Relaxed structures: Sb(0001) on Ta-ended Ta2N(10−11) (ε-Fe2N structure)

The metal film is strained to fit the substrate, and the learned potential PET-MAD placed it. DFT then relaxed the substrate's upper half and the film's two nearest planes, with the rest of the film rigid.

The strained film alone (54 Sb atoms), relaxed in r2SCAN+rVV10:
54
Lattice="5.2859 4.9132 0 -13.0089 14.7395 0 0 0 31.9524" pbc="T T F"
Sb -9.347 12.644 15.313
Sb -6.641 13.755 15.412
Sb -1.096 1.621 15.544
Sb -2.211 7.793 15.884
Sb 0.567 8.584 16.02
Sb -5.584 7.933 16.549
Sb -3.143 11.868 16.56
Sb 2.5 4.774 16.695
Sb -7.842 15.923 16.857
Sb -10.049 14.226 17.649
Sb -1.312 3.14 17.924
Sb -8.789 11.663 17.906
Sb -5.59 12.601 17.907
Sb -3.371 9.373 18.02
Sb -4.923 5.62 18.084
Sb -2.04 5.984 18.121
Sb 1.364 6.895 18.254
Sb -5.906 15.325 18.89
Sb 1.614 1.844 21.085
Sb -1.864 4.574 21.085
Sb 2.518 5.665 21.085
Sb -5.343 7.303 21.085
Sb -0.961 8.395 21.085
Sb -8.821 10.033 21.085
Sb -4.439 11.124 21.085
Sb -7.917 13.854 21.085
Sb -7.013 17.675 21.085
Sb -0.148 0.206 22.596
Sb 0.756 4.028 22.596
Sb -2.723 6.757 22.596
Sb 1.66 7.849 22.596
Sb -6.201 9.487 22.596
Sb -1.819 10.579 22.596
Sb -9.679 12.216 22.596
Sb -5.297 13.308 22.596
Sb -8.775 16.038 22.596
Sb -1.006 2.39 24.867
Sb 3.376 3.482 24.867
Sb -4.484 5.119 24.867
Sb -0.102 6.211 24.867
Sb -3.581 8.941 24.867
Sb -7.059 11.67 24.867
Sb -2.677 12.762 24.867
Sb -10.537 14.4 24.867
Sb -6.155 15.492 24.867
Sb 1.614 1.844 26.377
Sb -1.864 4.574 26.377
Sb 2.518 5.665 26.377
Sb -5.343 7.303 26.377
Sb -0.961 8.395 26.377
Sb -8.821 10.033 26.377
Sb -4.439 11.124 26.377
Sb -7.917 13.854 26.377
Sb -7.013 17.675 26.377

The substrate's slab alone (36 N and 72 Ta atoms), relaxed in r2SCAN+rVV10:
108
Lattice="5.2859 4.9132 0 -13.0089 14.7395 0 0 0 31.9524" pbc="T T F"
N 0.75 6.242 5.5
N -8.397 11.155 5.5
N -1.181 11.155 5.5
N -10.328 16.068 5.5
Ta -4.422 5.923 5.64
Ta 2.795 5.923 5.64
Ta -6.352 10.836 5.64
Ta -8.283 15.749 5.64
Ta 0.628 1.229 5.957
N -2.792 4.616 6.042
N 4.425 4.616 6.042
Ta -1.303 6.143 5.957
N -4.723 9.529 6.042
Ta -3.233 11.056 5.957
N -6.653 14.442 6.042
Ta -5.164 15.969 5.957
Ta 2.87 3.144 6.505
Ta -6.277 8.058 6.505
Ta 0.939 8.058 6.505
Ta -8.208 12.971 6.505
N 0.734 3.155 6.614
N -1.196 8.068 6.614
N -10.344 12.981 6.614
N -3.127 12.981 6.614
Ta -1.4 3.26 6.89
Ta -3.331 8.173 6.89
Ta -5.261 13.086 6.89
Ta -7.192 17.999 6.89
Ta 0.833 5.086 7.452
Ta -8.315 9.999 7.452
Ta -1.098 9.999 7.452
Ta -10.245 14.912 7.452
Ta -3.265 5.369 8.083
Ta 3.951 5.369 8.083
Ta -5.196 10.282 8.083
Ta -7.127 15.195 8.083
Ta 0.946 2.275 8.646
Ta -0.985 7.188 8.646
Ta -10.132 12.102 8.646
Ta -2.916 12.102 8.646
N -1.193 2.412 8.883
N -3.124 7.325 8.883
N -5.054 12.238 8.883
N -6.985 17.151 8.883
Ta -5.249 7.405 9.107
Ta 1.968 7.405 9.107
Ta -7.18 12.318 9.107
Ta -9.111 17.231 9.107
N 0.506 5.871 9.438
N -8.641 10.784 9.438
N -1.424 10.784 9.438
N -10.572 15.697 9.438
Ta -0.965 4.348 9.728
Ta -2.895 9.261 9.728
Ta -12.043 14.174 9.728
Ta -4.826 14.174 9.728
N -3.102 4.453 9.996
N 4.115 4.453 9.996
N -5.033 9.366 9.996
N -6.963 14.279 9.996
Ta 1.96 4.552 10.254
Ta -7.187 9.465 10.254
Ta 0.03 9.465 10.254
Ta -9.118 14.378 10.254
Ta -0.97 1.519 10.885
Ta -2.901 6.432 10.885
Ta -4.832 11.345 10.885
Ta -6.763 16.259 10.885
Ta 0.061 6.652 11.349
Ta -9.086 11.566 11.349
Ta -1.87 11.566 11.349
Ta -11.017 16.479 11.349
Ta -2.893 3.59 11.917
Ta -4.823 8.503 11.917
Ta -6.754 13.416 11.917
Ta -8.685 18.329 11.917
N 2.179 3.702 12.209
N -6.969 8.615 12.209
N 0.248 8.615 12.209
N -8.899 13.528 12.209
Ta 0.037 3.816 12.582
Ta -1.894 8.729 12.582
Ta -11.041 13.642 12.582
Ta -3.824 13.642 12.582
N -1.418 2.257 12.877
N -3.349 7.17 12.877
N -5.28 12.083 12.877
N -7.211 16.996 12.877
Ta -4.84 5.695 13.055
Ta 2.376 5.695 13.055
Ta -6.771 10.608 13.055
Ta -8.702 15.521 13.055
N 0.281 5.758 13.413
N -8.866 10.671 13.413
N -1.649 10.671 13.413
N -10.797 15.584 13.413
Ta 0.149 0.962 13.545
Ta -1.782 5.875 13.545
Ta -3.712 10.789 13.545
Ta -5.643 15.702 13.545
Ta 2.457 2.78 14.043
Ta -6.691 7.694 14.043
Ta 0.526 7.693 14.043
Ta -8.622 12.607 14.043
Ta -2.147 3.29 14.545
Ta -4.078 8.204 14.545
Ta -6.009 13.117 14.545
Ta -7.939 18.03 14.545

The strained film alone (54 Sb atoms), relaxed in r2SCAN+rVV10:
54
Lattice="5.2859 4.9132 0 -13.0089 14.7395 0 0 0 31.9524" pbc="T T F"
Sb -1.734 3.168 16.677
Sb 2.648 4.259 16.677
Sb -0.83 6.989 16.677
Sb -4.308 9.719 16.677
Sb 0.074 10.81 16.677
Sb -7.786 12.448 16.677
Sb -3.404 13.54 16.677
Sb -11.265 15.178 16.677
Sb -6.883 16.27 16.677
Sb 0.84 2.659 18.196
Sb -2.638 5.388 18.196
Sb 1.744 6.48 18.196
Sb -6.116 8.118 18.196
Sb -1.734 9.21 18.196
Sb -5.212 11.939 18.196
Sb -8.69 14.669 18.196
Sb -4.308 15.761 18.196
Sb -7.786 18.49 18.196
Sb -0.436 4.973 20.626
Sb 3.946 6.065 20.626
Sb -3.914 7.703 20.626
Sb 0.468 8.795 20.626
Sb -7.393 10.432 20.626
Sb -3.011 11.524 20.626
Sb -10.871 13.162 20.626
Sb -6.489 14.254 20.626
Sb -9.967 16.983 20.626
Sb -2.198 3.335 22.137
Sb 2.184 4.427 22.137
Sb -1.294 7.157 22.137
Sb -4.773 9.886 22.137
Sb -0.39 10.978 22.137
Sb -8.251 12.616 22.137
Sb -3.869 13.708 22.137
Sb -11.729 15.346 22.137
Sb -7.347 16.437 22.137
Sb 0.422 2.79 24.408
Sb -3.056 5.519 24.408
Sb 1.326 6.611 24.408
Sb -6.535 8.249 24.408
Sb -2.152 9.341 24.408
Sb -5.631 12.07 24.408
Sb -9.109 14.8 24.408
Sb -4.727 15.891 24.408
Sb -8.205 18.621 24.408
Sb -0.436 4.973 25.918
Sb 3.946 6.065 25.918
Sb -3.914 7.703 25.918
Sb 0.468 8.795 25.918
Sb -7.393 10.432 25.918
Sb -3.011 11.524 25.918
Sb -10.871 13.162 25.918
Sb -6.489 14.254 25.918
Sb -9.967 16.983 25.918
